Relaxed surfaces of Tb5Te6 (C2/m)

Miller indices refer to the conventional cell with roughly a = 13.7 Å, b = 6.1 Å, c = 8.7 Å, beta = 108.3°. A slab's termination, or an adsorbate's site, needn't be the most stable one. Unless it was free, the lattice is the bulk crystal's, which may come from another functional.

A (010) slab (20 Tb and 24 Te atoms), relaxed in r2SCAN+rVV10:
44
Lattice="8.6136 0 0 4.2681 12.966 0 0 0 24.5832" pbc="T T F"
Te 6.441 6.483 7.258
Te 2.12 2.22 7.535
Te 6.459 2.176 7.544
Te 2.134 6.483 7.517
Te 10.762 10.746 7.535
Te 6.422 10.79 7.544
Tb 0 0 7.909
Tb 4.314 4.329 7.93
Tb 8.568 8.637 7.93
Tb 8.568 4.361 7.953
Tb 4.314 8.605 7.953
Te 4.307 0 10.658
Tb 2.173 2.138 10.659
Tb 6.427 2.113 10.685
Tb 2.134 6.483 10.744
Tb 10.709 10.828 10.659
Tb 6.455 10.853 10.685
Te 0 0 10.818
Te 4.375 4.396 10.835
Te 8.507 8.57 10.835
Te 8.536 4.364 10.869
Te 4.346 8.602 10.869
Te 2.212 2.119 13.714
Te 6.373 2.087 13.748
Te 10.67 10.847 13.714
Te 6.509 10.879 13.748
Tb 0 0 13.839
Te 2.134 6.483 13.765
Tb 8.575 4.345 13.925
Tb 4.321 4.37 13.898
Te 6.441 6.483 13.925
Tb 4.307 8.621 13.925
Tb 8.561 8.596 13.898
Tb 2.18 2.122 16.63
Tb 10.702 10.844 16.63
Tb 6.434 2.154 16.653
Tb 2.134 6.483 16.674
Tb 6.448 10.812 16.653
Te 4.288 4.307 17.039
Te 8.628 4.263 17.048
Te 4.254 8.703 17.048
Te 8.594 8.659 17.039
Te 0 0 17.066
Te 4.307 0 17.325

A (20-1) slab (10 Tb and 12 Te atoms), relaxed in r2SCAN+rVV10 with the first 11 atoms held:
22
Lattice="6.1355 0 0 3.0677 9.1659 0 0 0 24.6236" pbc="T T F"
Tb 3.068 3.034 10.712
Te 6.135 3.036 10.668
Te 3.068 6.089 10.754
Tb 6.135 6.089 10.754
Tb 3.068 9.144 10.797
Te 6.135 9.142 10.841
Te 3.068 2.984 13.782
Tb 6.135 2.984 13.796
Tb 3.068 6.117 13.805
Te 6.135 6.117 13.819
Te 3.068 9.134 13.801
Te 3.068 3.039 7.636
Te 6.135 6.175 7.6
Te 3.068 9.095 7.62
Tb 3.068 6.019 7.847
Tb 3.068 0.086 7.872
Tb 3.068 3.013 16.671
Tb 6.135 6.102 16.697
Tb 3.068 9.14 16.671
Te 6.135 3.035 17.076
Te 3.068 6.08 17.074
Te 6.135 9.138 17.306
